Relaxed point defects in V4GaC3 (P63/mmc)

Each is one defect in a periodic cell, named by the atoms that it adds and removes. Nearby atoms may have rearranged, and its site needn't be the most stable one. Unless it was free, the lattice is the bulk crystal's, which may come from another functional.

One interstitial Ni atom (C42Ga14NiV56), relaxed in LDA with the lattice free:
113
Lattice="5.7668 4.9942 0 1.4417 -7.4913 0 0 0 -22.1884" pbc="T T T"
C 2.884 -5.004 -22.165
C 1.44 -2.508 -22.164
C 4.327 -2.511 -22.164
C 0.003 -0.012 -22.165
C 2.886 -0.01 -22.164
C 5.767 -0.013 -22.165
C 4.326 2.485 -22.168
V 1.443 -5.838 -20.951
V 2.884 -3.341 -20.946
V 5.767 -3.341 -20.949
V 1.443 -0.844 -20.946
V 4.326 -0.845 -20.946
V 2.885 1.652 -20.949
V 5.768 1.654 -20.949
C 1.442 -4.174 -19.761
C 4.326 -4.174 -19.76
C 2.884 -1.676 -19.758
C 5.768 -1.677 -19.761
C 1.443 0.821 -19.761
C 4.326 0.821 -19.76
C 5.768 3.318 -19.76
V 2.884 -5.006 -18.718
V 1.443 -2.509 -18.717
V 4.326 -2.509 -18.717
V 2.885 -0.011 -18.717
V 5.768 -0.012 -18.718
V 4.326 2.485 -18.718
V 5.768 4.983 -18.718
Ga 1.443 -5.838 -16.644
Ga 2.884 -3.342 -16.644
Ga 5.768 -3.341 -16.644
Ga 1.443 -0.844 -16.644
Ga 4.327 -0.844 -16.644
Ga 2.884 1.654 -16.644
Ga 5.767 1.653 -16.644
V 2.884 -5.006 -14.571
V 1.443 -2.509 -14.572
V 4.326 -2.509 -14.572
V 2.885 -0.011 -14.572
V 5.768 -0.012 -14.571
V 4.326 2.485 -14.571
V 5.768 4.983 -14.571
C 1.442 -4.174 -13.528
C 4.326 -4.174 -13.528
C 2.884 -1.676 -13.53
C 5.768 -1.677 -13.528
C 1.443 0.821 -13.528
C 4.326 0.821 -13.528
C 5.768 3.318 -13.528
V 1.443 -5.838 -12.338
V 2.884 -3.341 -12.342
V 5.767 -3.341 -12.339
V 1.443 -0.844 -12.342
V 4.326 -0.845 -12.342
V 2.885 1.652 -12.339
V 5.768 1.654 -12.339
C 2.884 -5.004 -11.124
C 1.44 -2.508 -11.125
C 4.327 -2.511 -11.125
C 0.003 -0.012 -11.124
C 2.886 -0.01 -11.125
C 5.767 -0.013 -11.124
C 4.326 2.485 -11.121
V 1.439 -4.173 -9.901
V 4.324 -4.18 -9.908
V 2.884 -1.676 -9.922
V 5.769 -1.68 -9.901
V 1.445 0.824 -9.901
V 4.334 0.822 -9.908
V 5.763 3.324 -9.908
C 1.443 -5.838 -8.718
C 2.865 -3.356 -8.726
C 5.768 -3.341 -8.707
C 4.349 -0.853 -8.726
C 1.44 -0.82 -8.726
C 2.884 1.653 -8.707
C 5.768 1.652 -8.707
V 2.871 -5.018 -7.653
V 1.442 -2.462 -7.702
V 4.286 -2.533 -7.702
V 7.206 -2.491 -7.653
V 2.925 -0.034 -7.702
V 5.786 -0.017 -7.653
V 4.326 2.485 -7.659
Ni 1.443 -5.838 -5.55
Ga 4.283 -4.289 -5.55
Ga 1.434 -3.714 -5.55
Ga 5.374 -1.913 -5.55
Ga 2.884 -1.676 -5.55
Ga 1.845 0.598 -5.55
Ga 4.448 0.841 -5.55
Ga 5.689 3.413 -5.55
V 2.871 -5.018 -3.448
V 1.442 -2.462 -3.399
V 4.286 -2.533 -3.399
V 7.206 -2.491 -3.448
V 2.925 -0.034 -3.399
V 5.786 -0.017 -3.448
V 4.326 2.485 -3.441
C 1.443 -5.838 -2.382
C 2.865 -3.356 -2.375
C 5.768 -3.341 -2.393
C 4.349 -0.853 -2.375
C 1.44 -0.82 -2.375
C 2.884 1.653 -2.393
C 5.768 1.652 -2.393
V 1.439 -4.173 -1.199
V 4.324 -4.18 -1.192
V 2.884 -1.676 -1.179
V 5.769 -1.68 -1.199
V 1.445 0.824 -1.199
V 4.334 0.822 -1.192
V 5.763 3.324 -1.192
